Relaxed surfaces of Pd4ScNi2 (Cmmm)

Miller indices refer to the conventional cell with roughly a = 3.9 Å, b = 25.2 Å, c = 3.9 Å. A slab's termination, or an adsorbate's site, needn't be the most stable one. Unless it was free, the lattice is the bulk crystal's, which may come from another functional.

A (171) slab (20 Ni, 40 Pd and 10 Sc atoms, net moment 16.8 μB), relaxed in PBEsol:
70
Lattice="5.512 0 0 -1.3808 16.002 0 0 0 24.1268" pbc="T T F"
Pd -0.008 13.54 7.528
Pd 2.764 13.533 7.527
Pd -1.378 15.969 7.512
Pd 1.382 2.428 7.553
Pd 4.129 2.43 7.552
Sc 1.379 15.973 7.569
Sc 0 4.871 7.728
Pd 2.751 4.866 7.672
Ni 1.35 11.32 7.802
Ni 4.156 11.352 7.768
Pd 1.387 7.316 7.899
Pd 4.13 7.27 7.888
Ni -0.046 9.404 8.023
Ni 2.801 9.436 8.028
Sc 4.132 14.371 9.743
Pd 1.38 0.775 9.771
Pd 4.135 0.775 9.771
Pd -0.002 3.198 9.837
Sc 2.756 3.178 9.782
Pd 2.759 11.94 9.802
Pd -0.007 11.959 9.826
Pd 1.379 14.369 9.762
Ni 1.369 9.738 9.89
Ni 4.139 9.748 9.945
Pd 1.374 5.607 9.985
Pd 4.139 5.611 10.002
Ni -0.002 7.783 10.023
Ni 2.755 7.783 10.063
Ni 4.146 8.141 11.98
Ni 1.364 8.164 11.99
Pd -0.004 10.362 12.011
Pd 2.751 10.361 12.001
Sc -0.002 1.55 12.073
Pd 2.759 1.565 12.057
Pd 1.38 3.979 12.116
Pd 4.137 3.98 12.125
Ni 0.012 6.177 12.137
Ni 2.742 6.2 12.147
Sc 1.378 12.79 12.054
Pd 4.129 12.776 12.07
Pd -0.002 15.171 12.063
Pd 2.754 15.171 12.063
Ni 1.378 6.558 14.104
Ni 4.133 6.558 14.064
Pd 0.002 8.734 14.142
Pd 2.749 8.73 14.124
Ni 0.007 4.603 14.236
Ni 2.748 4.592 14.182
Pd 1.383 2.382 14.301
Pd 4.129 2.401 14.325
Pd 1.378 11.143 14.29
Sc 4.132 11.163 14.345
Pd -0.004 13.565 14.356
Pd 2.753 13.566 14.356
Sc 1.375 15.971 14.384
Pd 4.128 15.973 14.365
Ni 1.422 4.936 16.104
Ni 4.087 4.904 16.099
Pd -0.011 7.025 16.227
Pd 2.758 7.071 16.239
Ni 0.025 3.02 16.325
Ni 2.732 2.989 16.358
Sc 1.376 9.47 16.399
Pd 4.137 9.474 16.455
Pd 1.384 0.8 16.599
Pd 4.124 0.808 16.599
Pd -0.006 11.913 16.574
Pd 2.759 11.911 16.574
Pd 1.373 14.373 16.615
Sc 4.128 14.37 16.558

A (010) slab (4 Ni, 8 Pd and 2 Sc atoms, net moment 3 μB), relaxed in PBEsol with the first 6 atoms held:
14
Lattice="3.8981 0 0 0 3.897 0 0 0 25.6903" pbc="T T F"
Pd 1.949 0 11.442
Pd 0 1.948 11.455
Ni 0 0 13.148
Ni 1.949 1.948 13.142
Ni 1.949 0 14.526
Ni 0 1.948 14.52
Pd 1.949 0 7.502
Pd 0 1.948 7.501
Sc 0 0 9.382
Pd 1.949 1.948 9.452
Pd 0 0 16.244
Pd 1.949 1.948 16.255
Sc 0 1.948 18.141
Pd 1.949 0 18.185

A (151) slab (20 Ni, 40 Pd and 10 Sc atoms, net moment 17.1 μB), relaxed in PBEsol:
70
Lattice="5.512 0 0 1.376 14.5083 0 0 0 26.4713" pbc="T T F"
Pd 1.372 10.726 7.934
Pd 4.142 10.763 7.945
Ni 2.71 12.861 7.887
Ni 5.55 12.898 7.892
Pd 5.505 8.291 8.035
Sc 2.758 8.299 8.101
Pd 1.372 5.838 8.271
Pd 4.139 5.835 8.271
Pd 2.759 3.364 8.588
Sc 5.513 3.37 8.625
Pd 1.376 0.948 8.902
Pd 4.131 0.937 8.901
Ni 1.38 13.4 9.694
Ni 4.124 13.392 9.655
Ni 2.748 11.471 9.999
Ni 5.514 11.475 10.034
Pd 1.377 9.314 10.243
Pd 4.131 9.313 10.239
Pd 2.757 6.916 10.422
Sc 5.509 6.89 10.364
Pd 1.376 4.503 10.69
Pd 4.134 4.502 10.691
Sc 2.755 2.136 11.021
Pd 5.509 2.136 11.036
Pd 5.502 14.319 11.546
Pd 2.755 14.321 11.551
Ni 1.386 12.123 11.889
Ni 4.119 12.124 11.889
Ni 2.745 10.191 12.279
Ni 5.517 10.215 12.304
Pd 1.375 8.014 12.576
Pd 4.134 8.031 12.587
Sc 2.755 5.591 12.839
Pd 5.507 5.614 12.829
Pd 1.376 3.272 13.236
Pd 4.132 3.272 13.236
Pd 2.756 0.93 13.643
Sc 5.509 0.953 13.633
Pd 2.753 13.039 13.896
Pd 5.506 13.022 13.884
Ni 4.123 10.837 14.167
Ni 1.383 10.861 14.192
Ni 2.742 8.93 14.582
Ni 5.521 8.928 14.583
Pd 1.373 6.731 14.92
Pd 4.138 6.734 14.925
Pd 2.755 4.408 15.435
Sc 5.509 4.408 15.45
Pd 1.376 2.042 15.781
Pd 4.13 2.042 15.78
Pd 1.371 14.136 16.049
Sc 4.131 14.163 16.108
Pd 2.751 11.738 16.228
Pd 5.509 11.739 16.232
Ni 4.126 9.577 16.438
Ni 1.38 9.582 16.472
Ni 2.748 7.653 16.777
Ni 5.516 7.66 16.816
Pd 1.376 5.596 17.569
Pd 4.133 5.607 17.57
Sc 2.751 3.175 17.846
Pd 5.505 3.18 17.884
Pd 1.38 0.706 18.201
Pd 4.125 0.709 18.201
Sc 1.37 12.754 18.37
Pd 4.135 12.761 18.437
Pd 2.756 10.327 18.537
Pd 5.498 10.29 18.526
Ni 1.418 8.191 18.585
Ni 4.09 8.154 18.579

A (001) slab (12 Ni, 24 Pd and 6 Sc atoms, net moment 10 μB), relaxed in PBEsol with the first 14 atoms held:
42
Lattice="3.897 0 0 -1.9485 12.7679 0 0 0 24.6453" pbc="T T F"
Pd 0 0 11.348
Pd 1.948 2.003 11.348
Pd 0 3.992 11.348
Ni 1.948 5.692 11.348
Ni 0 7.076 11.348
Pd 1.948 8.776 11.348
Pd 0 10.765 11.348
Pd 1.948 0 13.297
Sc 0 1.978 13.297
Pd 1.948 4.005 13.297
Ni 0 5.698 13.297
Ni 1.948 7.07 13.297
Pd 0 8.763 13.297
Sc 1.948 10.79 13.297
Pd 0 0 7.44
Pd 1.948 2.029 7.467
Pd 0 4.077 7.456
Pd 1.948 8.691 7.456
Pd 0 10.739 7.467
Ni 1.948 5.736 7.606
Ni 0 7.032 7.606
Sc 0 1.976 9.31
Sc 1.948 10.792 9.31
Pd 1.948 0 9.366
Pd 1.948 3.982 9.408
Pd 0 8.785 9.408
Ni 0 5.661 9.453
Ni 1.948 7.107 9.453
Ni 1.948 5.679 15.183
Ni 0 7.089 15.183
Pd 0 0 15.324
Pd 1.948 2.003 15.321
Pd 0 3.957 15.258
Pd 1.948 8.811 15.258
Pd 0 10.765 15.321
Ni 0 5.753 17.07
Ni 1.948 7.015 17.07
Pd 1.948 0 17.219
Sc 0 2.058 17.173
Pd 1.948 4.062 17.184
Pd 0 8.706 17.184
Sc 1.948 10.71 17.173
